Relaxed structures from a DFT study of S substituting for Si at the metastable form of the coincidence interface of tetragonal MoSi2(110) with O-terminated α-quartz SiO2(0001)

They can include metastable forms and reference structures, such as a clean host or a free molecule. Learned potentials proposed many of the starting structures, and made any amorphous part.

A periodic cell (Mo47O84SSi128), relaxed in r2SCAN with the first 48 atoms held:
260
Lattice="13.5521 0 0 6.7438 11.755 0 -0.3492 -0.0214 22.9423" pbc="T T T"
Si 16.511 5.204 0.283
Si 14.201 8.97 0.311
Si 11.928 5.315 0.405
Si 16.348 10.415 0.366
Si 7.39 2.471 0.475
Si 7.372 5.053 0.524
Si 7.349 10.39 0.49
Si 11.913 10.464 0.505
Si 9.685 6.475 0.552
Si 2.932 2.704 0.697
Mo 14.153 3.912 0.733
Mo 16.514 7.814 0.707
Mo 9.684 11.626 0.666
Mo 9.665 3.846 0.772
Si 14.214 6.468 0.814
Mo 7.365 7.794 0.77
Mo 11.899 7.837 0.845
Mo 18.674 11.575 0.752
Mo 14.141 11.664 0.805
Si 5.2 1.276 0.875
Si 9.543 1.252 0.949
Mo 5.162 3.832 0.851
Si 5.188 6.374 0.884
Si 9.77 9.127 0.893
Si 18.676 9.068 0.992
Si 13.552 1.611 1.136
Si 11.629 4.915 20.429
Si 16.412 6.561 20.674
Si 6.897 3.696 20.789
Si 12.889 10.057 20.752
Si 10.749 0.169 20.889
Si 2.037 1.526 20.91
O 11.441 3.391 20.943
Si 7.869 8.209 20.998
O 2.691 5.187 21.535
O 13.506 8.804 21.571
O 2.252 0.127 21.681
O 7.321 2.45 21.734
O 11.479 5.898 21.707
O 16.265 7.817 21.652
O 6.627 4.956 21.784
O 17.121 10.687 21.896
O 12.354 11.065 21.929
O 11.217 1.247 22.045
O 7.086 9.258 22.014
O 1.825 2.641 22.101
O 8.364 7.029 22.054
Si 11.406 2.902 22.54
Mo 1.793 1.886 2.914
Si 8.571 3.207 2.945
Si 10.802 4.504 2.888
Si 15.305 4.529 2.923
Si 15.344 7.145 2.946
Si 13.054 8.454 2.944
Si 8.546 11.037 2.919
Si 13.063 11.021 2.931
Si 17.542 11.035 2.918
Si 4.024 0.565 2.972
Si 8.528 0.554 3.037
Mo 6.285 1.892 3.04
Mo 10.829 1.875 3.014
Si 4.043 3.229 2.995
Si 13.042 3.305 2.958
Si 6.299 4.482 2.958
Mo 4.03 5.83 3.038
Mo 8.552 5.825 2.967
Mo 13.066 5.842 2.987
Si 6.307 7.113 3.003
Si 10.813 7.13 2.973
Si 8.511 8.411 2.964
Si 17.527 8.419 3.042
Mo 6.292 9.729 3.037
Mo 10.784 9.747 3.045
Mo 15.32 9.73 3.033
Si 13.068 0.472 3.095
Si 0.663 1.261 5.244
Si 5.184 1.255 5.216
Si 9.712 1.268 5.236
Si 2.888 2.553 5.224
Mo 14.199 3.848 5.218
Mo 9.694 3.867 5.246
Si 2.893 5.173 5.248
Si 7.445 5.172 5.226
Si 11.933 5.177 5.237
Si 5.145 6.463 5.233
Si 9.667 6.461 5.224
Si 14.167 6.472 5.233
Mo 11.926 7.783 5.239
Si 5.158 9.081 5.242
Si 9.676 9.088 5.227
Si 14.195 9.097 5.216
Si 16.42 10.383 5.231
Mo 9.644 11.717 5.231
Si 7.434 2.561 5.256
Si 11.938 2.565 5.254
Mo 5.164 3.86 5.254
Mo 7.417 7.769 5.25
Mo 16.442 7.782 5.264
Si 7.41 10.37 5.257
Si 11.926 10.388 5.253
Mo 14.179 11.702 5.263
Mo 18.695 11.695 5.258
Mo 13.097 5.841 7.45
Si 4.025 0.597 7.454
Si 8.568 0.627 7.482
Si 13.044 0.61 7.516
Mo 1.764 1.908 7.487
Mo 6.307 1.916 7.504
Mo 10.803 1.909 7.481
Si 4.041 3.229 7.487
Si 6.292 4.514 7.509
Si 15.316 4.511 7.544
Mo 4.031 5.826 7.488
Mo 8.555 5.819 7.512
Si 6.293 7.117 7.516
Si 10.852 7.11 7.514
Si 15.315 7.145 7.471
Si 8.551 8.415 7.502
Si 17.576 8.43 7.505
Si 13.086 8.46 7.501
Mo 6.274 9.703 7.467
Mo 10.783 9.757 7.47
Mo 15.285 9.752 7.549
Si 8.51 11.037 7.5
Si 13.041 11.062 7.522
Si 17.567 11.054 7.486
Si 8.598 3.237 7.554
Si 13.056 3.238 7.55
Si 10.839 4.503 7.621
Mo 5.135 3.872 9.642
Mo 7.385 -0.005 9.731
Si 0.615 1.265 9.732
Si 5.104 1.283 9.664
Si 2.913 2.484 9.678
Si 7.465 5.138 9.747
Si 9.763 6.5 9.728
Si 14.165 6.534 9.653
Mo 7.449 7.724 9.717
Mo 12.016 7.946 9.709
Mo 16.402 7.854 9.712
Si 9.695 9.075 9.745
Si 7.347 10.312 9.728
Si 16.406 10.475 9.688
Mo 9.569 11.686 9.678
Mo 18.71 11.66 9.657
Si 9.786 1.308 9.777
Si 7.378 2.611 9.765
Mo 14.273 3.868 9.8
Si 2.935 5.255 9.766
Si 5.121 6.462 9.751
Si 5.205 9.084 9.776
Si 11.852 10.45 9.751
Mo 9.706 3.891 9.867
Mo 14.186 9.179 10.416
S 12.056 4.33 10.675
Mo 12.018 2.066 10.972
Si 15.554 3.914 11.897
Si 16.616 8.679 11.941
Si 8.929 11.215 11.928
Si 6.716 0.568 11.951
O 9.506 3.737 11.96
Si 7.443 6.811 11.962
Si 12.269 7.474 12.015
O 3.422 3.172 12.367
O 5.353 1.28 12.531
O 15.421 9.594 12.677
O 9.642 10.003 12.726
O 12.474 1.654 12.754
O 6.015 6.74 12.806
O 13.558 6.868 12.812
O 7.604 11.527 12.847
O 8.443 5.952 12.922
O 17.894 8.851 12.944
O 15.182 4.772 13.227
O 11.237 7.887 13.21
O 7.558 0.203 13.299
Si 9.138 4.503 13.3
Si 4.404 2.318 13.36
Si 13.392 0.711 13.697
Si 5.344 7.855 13.767
Si 10.4 9.124 13.83
Si 14.246 5.907 13.913
Si 15.111 10.681 13.889
O 5.398 3.31 14.146
O 8.063 3.625 14.188
O 10.438 4.815 14.244
O 3.436 1.469 14.343
O 6.571 8.71 14.392
O 11.454 10.127 14.539
O 16.48 11.188 14.545
O 0.784 1.639 14.63
O 19.113 11.61 14.604
O 13.078 5.184 14.74
O 15.257 6.831 14.783
O 9.27 8.503 14.787
O 4.406 7.14 14.862
O 14.119 9.954 14.928
Si 6.726 3.464 15.078
Si 2.208 1.662 15.398
Si 11.588 4.999 15.36
Si 7.799 8.576 15.448
Si 17.758 11.545 15.48
Si 12.655 10.086 15.623
Si 16.592 6.931 15.704
O 6.499 4.801 15.947
O 6.817 2.162 16.048
O 2.334 3.103 16.083
O 10.736 1.195 16.234
O 11.276 6.334 16.233
O 11.686 3.68 16.294
O 7.589 7.219 16.259
O 7.772 9.872 16.391
O 2.292 0.46 16.468
O 3.237 5.556 16.501
O 12.43 8.771 16.506
O 17.957 10.343 16.537
O 12.593 11.458 16.459
O 16.396 8.196 16.689
Si 7.149 5.855 16.975
Si 6.436 1.041 17.154
Si 11.168 2.439 17.186
Si 2.588 4.251 17.182
Si 11.867 7.449 17.243
Si 8.404 11.005 17.339
Si 17.188 9.329 17.536
O 8.497 5.208 17.585
O 14.715 4.665 17.821
O 7.81 0.632 17.923
O 9.88 2.965 18.023
O 6 6.218 18.044
O 13.154 6.85 18.004
O 5.279 1.588 18.149
O 12.354 1.922 18.172
O 10.649 7.934 18.201
O 9.598 10.391 18.241
O 7.164 11.545 18.208
O 3.648 3.704 18.251
O 4.769 8.61 18.442
O 16.102 10.196 18.368
Si 9.251 4.307 18.688
Si 14.08 5.795 18.797
Si 15.22 11.396 19.015
Si 13.139 0.843 19.095
Si 4.449 2.604 19.108
Si 5.444 7.291 19.117
Si 10.258 9.205 19.127
O 10.472 5.178 19.319
O 15.294 6.589 19.494
O 8.135 3.937 19.785
O 13.116 5.035 19.833
O 11.622 9.694 19.822
O 14.014 10.765 19.859
O 18.791 11.731 19.945
O 9.468 0.513 19.973
O 0.665 1.589 20.042
O 3.35 1.819 20.001
O 5.522 3.384 20.015
O 4.338 6.553 20.004
O 6.754 7.727 19.963
O 9.158 8.773 20.237

A periodic cell (Mo47O84SSi128), relaxed in r2SCAN with the first 48 atoms held:
260
Lattice="13.5521 0 0 6.7438 11.755 0 -0.3492 -0.0214 22.9423" pbc="T T T"
Si 16.511 5.204 0.283
Si 14.201 8.97 0.311
Si 11.928 5.315 0.405
Si 16.348 10.415 0.366
Si 7.39 2.471 0.475
Si 7.372 5.053 0.524
Si 7.349 10.39 0.49
Si 11.913 10.464 0.505
Si 9.685 6.475 0.552
Si 2.932 2.704 0.697
Mo 14.153 3.912 0.733
Mo 16.514 7.814 0.707
Mo 9.684 11.626 0.666
Mo 9.665 3.846 0.772
Si 14.214 6.468 0.814
Mo 7.365 7.794 0.77
Mo 11.899 7.837 0.845
Mo 18.674 11.575 0.752
Mo 14.141 11.664 0.805
Si 5.2 1.276 0.875
Si 9.543 1.252 0.949
Mo 5.162 3.832 0.851
Si 5.188 6.374 0.884
Si 9.77 9.127 0.893
Si 18.676 9.068 0.992
Si 13.552 1.611 1.136
Si 11.629 4.915 20.429
Si 16.412 6.561 20.674
Si 6.897 3.696 20.789
Si 12.889 10.057 20.752
Si 10.749 0.169 20.889
Si 2.037 1.526 20.91
O 11.441 3.391 20.943
Si 7.869 8.209 20.998
O 2.691 5.187 21.535
O 13.506 8.804 21.571
O 2.252 0.127 21.681
O 7.321 2.45 21.734
O 11.479 5.898 21.707
O 16.265 7.817 21.652
O 6.627 4.956 21.784
O 17.121 10.687 21.896
O 12.354 11.065 21.929
O 11.217 1.247 22.045
O 7.086 9.258 22.014
O 1.825 2.641 22.101
O 8.364 7.029 22.054
Si 11.406 2.902 22.54
Mo 1.789 1.88 2.917
Si 8.563 3.202 2.945
Si 10.792 4.5 2.891
Si 15.296 4.525 2.927
Si 15.34 7.142 2.947
Si 13.047 8.449 2.946
Si 8.54 11.033 2.918
Si 13.058 11.016 2.929
Si 17.534 11.032 2.917
Si 4.018 0.559 2.972
Si 8.521 0.551 3.038
Mo 6.279 1.886 3.043
Mo 10.82 1.872 3.021
Si 4.039 3.227 2.998
Si 13.035 3.302 2.958
Si 6.291 4.478 2.96
Mo 4.023 5.827 3.043
Mo 8.543 5.824 2.973
Mo 13.059 5.836 2.991
Si 6.297 7.111 3.009
Si 10.807 7.126 2.975
Si 8.503 8.406 2.967
Si 17.521 8.416 3.046
Mo 6.285 9.725 3.043
Mo 10.775 9.742 3.05
Mo 15.312 9.726 3.042
Si 13.058 0.471 3.097
Si 5.173 1.248 5.21
Si 0.652 1.259 5.244
Si 9.701 1.26 5.237
Si 2.875 2.545 5.223
Mo 9.677 3.849 5.248
Mo 14.183 3.845 5.228
Si 7.423 5.166 5.224
Si 11.921 5.167 5.241
Si 9.642 6.448 5.24
Si 14.156 6.463 5.214
Mo 11.921 7.769 5.248
Si 5.144 9.081 5.249
Si 9.661 9.076 5.226
Si 14.183 9.087 5.225
Si 16.414 10.378 5.237
Mo 9.637 11.708 5.237
Si 7.418 2.555 5.264
Si 11.921 2.558 5.257
Mo 5.154 3.857 5.265
Si 16.436 5.165 5.252
Si 5.136 6.457 5.25
Mo 7.396 7.769 5.266
Mo 16.425 7.775 5.275
Si 7.399 10.369 5.262
Si 11.913 10.373 5.254
Mo 14.171 11.69 5.272
Mo 18.679 11.697 5.268
Si 4.013 0.579 7.449
Si 8.556 0.611 7.478
Si 13.031 0.596 7.518
Mo 1.751 1.901 7.492
Mo 6.291 1.878 7.504
Mo 10.789 1.924 7.528
Si 4.035 3.225 7.481
Si 15.306 4.497 7.545
Mo 3.989 5.833 7.498
Mo 8.563 5.819 7.468
Mo 13.048 5.792 7.517
Si 10.785 7.112 7.472
Si 15.29 7.132 7.478
Si 8.506 8.415 7.529
Si 13.062 8.433 7.521
Si 17.571 8.42 7.505
Mo 6.247 9.735 7.468
Mo 10.77 9.726 7.488
Si 8.505 11.031 7.505
Si 13.025 11.03 7.509
Si 17.561 11.054 7.523
Si 13.043 3.201 7.563
Si 8.553 3.265 7.558
Si 6.277 4.53 7.564
Si 10.778 4.492 7.595
Si 6.3 7.098 7.582
Mo 15.268 9.73 7.561
Si 5.095 1.233 9.666
Si 0.581 1.262 9.716
Si 7.471 2.396 9.661
Si 2.935 2.491 9.659
Mo 5.135 3.868 9.666
Si 9.604 6.451 9.716
Si 14.202 6.468 9.702
Mo 7.39 7.798 9.745
Mo 11.979 7.769 9.713
Mo 16.389 7.841 9.72
Si 5.156 9.116 9.739
Si 7.354 10.317 9.719
Si 11.826 10.37 9.745
Si 16.39 10.451 9.712
Mo 9.581 11.674 9.678
Mo 14.092 11.676 9.736
Mo 18.688 11.725 9.685
Si 9.784 1.252 9.777
Mo 14.287 3.829 9.83
Si 12.012 5.072 9.788
Si 2.963 5.235 9.77
Si 5.136 6.464 9.784
Si 9.683 9.028 9.763
Mo 9.669 3.834 9.901
Mo 14.156 9.108 10.4
Mo 11.895 2.504 10.819
S 7.191 4.104 11.014
Si 7.518 6.347 11.844
Si 15.565 3.869 11.921
Si 8.88 11.289 11.923
Si 6.706 0.503 11.959
O 10.085 3.665 12.007
Si 16.67 8.619 11.964
Si 12.307 7.552 12.055
O 3.471 3.175 12.374
O 5.359 1.228 12.547
O 12.457 1.925 12.606
O 15.558 9.593 12.73
O 7.511 11.708 12.714
O 8.727 5.831 12.846
O 9.525 10.125 12.847
O 6.221 6.57 12.863
O 13.521 6.846 12.875
O 18.005 8.669 12.895
O 15.243 4.806 13.207
O 11.264 8.049 13.187
O 7.617 0.197 13.273
Si 9.427 4.409 13.297
Si 4.469 2.329 13.367
Si 13.332 0.949 13.554
Si 5.492 7.722 13.735
Si 14.334 5.933 13.934
Si 10.391 9.231 13.859
Si 15.161 10.684 13.903
O 5.548 3.287 14.092
O 8.26 3.558 14.118
O 10.639 4.769 14.316
O 6.658 8.672 14.338
O 3.48 1.54 14.382
O 12.33 0.061 14.475
O 14.357 1.78 14.514
O 11.452 10.23 14.557
O 16.488 11.224 14.61
O 15.394 6.892 14.7
O 9.343 8.513 14.839
O 13.253 5.21 14.873
O 4.555 7.041 14.859
O 14.12 9.961 14.898
Si 6.891 3.476 15.006
Si 2.189 1.751 15.36
Si 7.847 8.607 15.442
Si 11.745 5.028 15.453
Si 17.802 11.654 15.457
Si 12.674 10.154 15.618
Si 16.704 6.968 15.665
O 6.666 4.857 15.819
O 6.938 2.23 16.055
O 2.327 3.19 16.055
O 10.761 1.302 16.208
O 11.357 6.394 16.233
O 7.623 7.296 16.323
O 7.778 9.947 16.32
O 2.213 0.554 16.446
O 11.811 3.751 16.439
O 12.649 11.543 16.419
O 3.237 5.633 16.547
O 12.436 8.859 16.53
O 18.075 10.476 16.537
O 16.533 8.304 16.558
Si 7.189 5.886 16.948
Si 6.486 1.112 17.143
Si 11.2 2.482 17.227
Si 2.579 4.309 17.184
Si 11.891 7.523 17.257
Si 8.397 11.054 17.306
Si 17.284 9.41 17.479
O 8.517 5.242 17.597
O 14.699 4.713 17.81
O 7.822 0.66 17.948
O 9.89 2.993 18.032
O 6 6.204 18.001
O 13.166 6.931 18.043
O 5.299 1.66 18.107
O 12.345 1.901 18.216
O 10.645 7.975 18.193
O 9.601 10.43 18.198
O 7.166 11.532 18.222
O 3.623 3.732 18.257
O 16.152 10.232 18.312
O 4.824 8.632 18.393
Si 9.251 4.329 18.697
Si 14.07 5.832 18.801
Si 15.236 11.389 19.003
Si 13.141 0.821 19.117
Si 4.442 2.629 19.097
Si 5.456 7.291 19.081
Si 10.243 9.248 19.114
O 10.464 5.199 19.337
O 15.287 6.603 19.508
O 8.127 3.94 19.779
O 13.106 5.045 19.816
O 11.607 9.727 19.824
O 14.036 10.725 19.841
O 9.47 0.508 19.975
O 3.346 1.821 19.983
O 5.512 3.392 20.024
O 4.326 6.578 19.966
O 6.76 7.702 19.959
O 18.798 11.702 19.963
O 0.66 1.58 20.058
O 9.137 8.808 20.218

A periodic cell (Mo47O84SSi128), relaxed in r2SCAN with the first 48 atoms held:
260
Lattice="13.5521 0 0 6.7438 11.755 0 -0.3492 -0.0214 22.9423" pbc="T T T"
Si 16.511 5.204 0.283
Si 14.201 8.97 0.311
Si 11.928 5.315 0.405
Si 16.348 10.415 0.366
Si 7.39 2.471 0.475
Si 7.372 5.053 0.524
Si 7.349 10.39 0.49
Si 11.913 10.464 0.505
Si 9.685 6.475 0.552
Si 2.932 2.704 0.697
Mo 14.153 3.912 0.733
Mo 16.514 7.814 0.707
Mo 9.684 11.626 0.666
Mo 9.665 3.846 0.772
Si 14.214 6.468 0.814
Mo 7.365 7.794 0.77
Mo 11.899 7.837 0.845
Mo 18.674 11.575 0.752
Mo 14.141 11.664 0.805
Si 5.2 1.276 0.875
Si 9.543 1.252 0.949
Mo 5.162 3.832 0.851
Si 5.188 6.374 0.884
Si 9.77 9.127 0.893
Si 18.676 9.068 0.992
Si 13.552 1.611 1.136
Si 11.629 4.915 20.429
Si 16.412 6.561 20.674
Si 6.897 3.696 20.789
Si 12.889 10.057 20.752
Si 10.749 0.169 20.889
Si 2.037 1.526 20.91
O 11.441 3.391 20.943
Si 7.869 8.209 20.998
O 2.691 5.187 21.535
O 13.506 8.804 21.571
O 2.252 0.127 21.681
O 7.321 2.45 21.734
O 11.479 5.898 21.707
O 16.265 7.817 21.652
O 6.627 4.956 21.784
O 17.121 10.687 21.896
O 12.354 11.065 21.929
O 11.217 1.247 22.045
O 7.086 9.258 22.014
O 1.825 2.641 22.101
O 8.364 7.029 22.054
Si 11.406 2.902 22.54
Mo 1.791 1.877 2.915
Si 8.567 3.195 2.946
Si 10.797 4.493 2.891
Si 15.3 4.52 2.924
Si 15.343 7.138 2.946
Si 13.051 8.444 2.944
Si 8.543 11.03 2.918
Si 13.061 11.013 2.93
Si 17.538 11.027 2.918
Si 8.525 0.546 3.04
Si 4.021 0.556 2.973
Mo 6.282 1.881 3.046
Mo 10.824 1.865 3.025
Si 4.041 3.219 2.994
Si 13.037 3.297 2.959
Si 6.296 4.472 2.958
Mo 4.027 5.822 3.038
Mo 8.549 5.816 2.971
Mo 13.064 5.831 2.992
Si 6.304 7.107 3.002
Si 10.813 7.122 2.971
Si 8.507 8.402 2.96
Si 17.524 8.413 3.043
Mo 6.288 9.723 3.042
Mo 10.779 9.738 3.048
Mo 15.315 9.722 3.04
Si 13.061 0.467 3.096
Si 5.178 1.235 5.219
Si 0.66 1.251 5.241
Si 2.884 2.537 5.222
Mo 14.192 3.838 5.228
Si 2.892 5.158 5.246
Si 7.437 5.153 5.224
Si 11.931 5.158 5.242
Si 9.654 6.439 5.21
Si 5.142 6.452 5.227
Si 14.166 6.458 5.213
Mo 11.924 7.757 5.248
Si 5.154 9.073 5.247
Si 9.667 9.07 5.221
Si 14.186 9.081 5.221
Si 11.916 10.368 5.25
Si 16.417 10.371 5.237
Mo 9.638 11.701 5.236
Si 9.699 1.247 5.251
Si 7.428 2.542 5.272
Si 11.925 2.547 5.269
Mo 5.158 3.847 5.255
Mo 9.683 3.847 5.253
Mo 7.411 7.757 5.254
Mo 16.436 7.765 5.269
Si 7.403 10.362 5.261
Mo 14.175 11.684 5.279
Mo 18.689 11.684 5.268
Si 4.02 0.572 7.457
Si 8.545 0.606 7.538
Si 13.045 0.588 7.509
Mo 1.76 1.898 7.497
Mo 6.282 1.893 7.511
Mo 10.786 1.902 7.487
Si 4.039 3.212 7.487
Si 6.287 4.494 7.504
Si 15.33 4.5 7.517
Mo 4.022 5.821 7.484
Mo 8.55 5.796 7.519
Mo 13.068 5.79 7.52
Si 6.286 7.108 7.505
Si 10.807 7.104 7.468
Si 15.308 7.132 7.477
Si 8.53 8.404 7.503
Si 13.072 8.428 7.525
Si 17.573 8.424 7.504
Mo 6.271 9.706 7.484
Mo 10.77 9.71 7.478
Mo 15.273 9.697 7.543
Si 8.515 11.021 7.508
Si 13.019 11.015 7.497
Si 17.553 11.038 7.511
Si 8.561 3.192 7.592
Si 13.054 3.192 7.555
Si 10.804 4.479 7.582
Mo 5.14 3.856 9.634
Mo 18.712 11.678 9.643
Si 0.63 1.171 9.734
Si 5.08 1.254 9.679
Si 2.941 2.457 9.671
Si 5.142 6.457 9.736
Si 9.696 6.476 9.722
Si 14.237 6.506 9.695
Mo 7.432 7.721 9.716
Mo 11.992 7.773 9.719
Mo 16.433 7.857 9.713
Si 11.836 10.374 9.747
Si 16.35 10.526 9.671
Mo 14.015 11.636 9.704
Mo 9.585 11.656 9.688
Si 7.31 2.547 9.842
Mo 14.332 3.833 9.823
Si 7.428 5.12 9.755
Si 12.022 5.133 9.817
Si 3.004 5.274 9.794
Si 9.702 9.041 9.756
Si 5.181 9.121 9.771
Si 7.347 10.321 9.772
Mo 9.674 3.942 9.867
S 10.543 1.704 10.079
Mo 14.186 9.151 10.379
Mo 12.443 2.628 10.992
Si 6.739 0.688 11.891
Si 15.609 3.951 11.894
Si 16.654 8.742 11.92
Si 8.935 11.305 11.949
O 9.697 3.869 11.953
Si 7.458 6.849 11.964
Si 12.299 7.577 12.057
O 3.439 3.183 12.401
O 5.391 1.33 12.579
O 15.464 9.665 12.644
O 12.786 2.103 12.782
O 6.058 6.792 12.843
O 13.56 6.919 12.846
O 9.554 10.078 12.803
O 7.625 11.741 12.834
O 8.491 6.012 12.908
O 17.923 8.901 12.941
O 7.693 0.352 13.178
O 15.249 4.869 13.186
O 11.297 8.056 13.237
Si 9.207 4.578 13.292
Si 4.444 2.367 13.4
Si 13.453 0.944 13.708
Si 5.358 7.908 13.781
Si 15.114 10.78 13.817
Si 14.284 5.947 13.916
Si 10.356 9.204 13.878
O 8.108 3.673 14.121
O 5.434 3.383 14.165
O 10.476 4.889 14.273
O 12.285 0.087 14.432
O 3.486 1.52 14.4
O 6.559 8.776 14.438
O 16.448 11.225 14.584
O 13.129 5.168 14.714
O 11.324 10.226 14.667
O 0.832 1.663 14.812
O 15.262 6.864 14.822
O 9.251 8.448 14.766
O 14.018 10.073 14.766
O 4.41 7.171 14.85
Si 6.787 3.562 15.056
Si 11.646 5.058 15.371
Si 17.764 11.653 15.429
Si 2.294 1.755 15.488
Si 7.812 8.67 15.468
Si 12.638 10.192 15.613
Si 16.607 7.018 15.719
O 6.604 4.949 15.863
O 6.885 2.296 16.078
O 2.449 3.243 16.063
O 10.734 1.285 16.211
O 11.381 6.432 16.191
O 11.713 3.762 16.336
O 7.896 10.061 16.266
O 7.573 7.401 16.41
O 12.647 11.576 16.428
O 12.516 8.876 16.524
O 18.048 10.457 16.49
O 2.41 0.627 16.634
O 3.263 5.699 16.607
O 16.422 8.347 16.617
Si 7.17 5.956 16.987
Si 6.456 1.155 17.154
Si 11.17 2.502 17.191
Si 2.604 4.361 17.212
Si 11.917 7.548 17.23
Si 8.45 11.111 17.353
Si 17.245 9.445 17.483
O 8.508 5.294 17.602
O 14.685 4.732 17.771
O 7.787 0.725 17.981
O 9.867 3.019 18.008
O 5.982 6.227 18.043
O 5.251 1.695 18.094
O 13.157 6.938 18.052
O 10.652 8.004 18.142
O 12.336 1.959 18.188
O 7.146 11.584 18.17
O 3.598 3.793 18.333
O 16.151 10.315 18.31
O 9.575 10.433 18.291
O 4.786 8.658 18.393
Si 9.24 4.353 18.688
Si 14.065 5.832 18.793
Si 15.216 11.443 19.019
Si 13.128 0.865 19.088
Si 4.423 2.652 19.115
Si 5.436 7.331 19.095
Si 10.252 9.226 19.129
O 10.462 5.204 19.337
O 15.292 6.589 19.5
O 8.115 3.95 19.766
O 13.105 5.039 19.808
O 11.619 9.7 19.827
O 14.026 10.741 19.84
O 12.037 -0.018 19.928
O 9.453 0.538 20.006
O 0.661 1.587 20.046
O 3.344 1.819 19.99
O 5.51 3.388 20.039
O 4.329 6.601 19.988
O 6.749 7.754 19.951
O 9.167 8.751 20.234
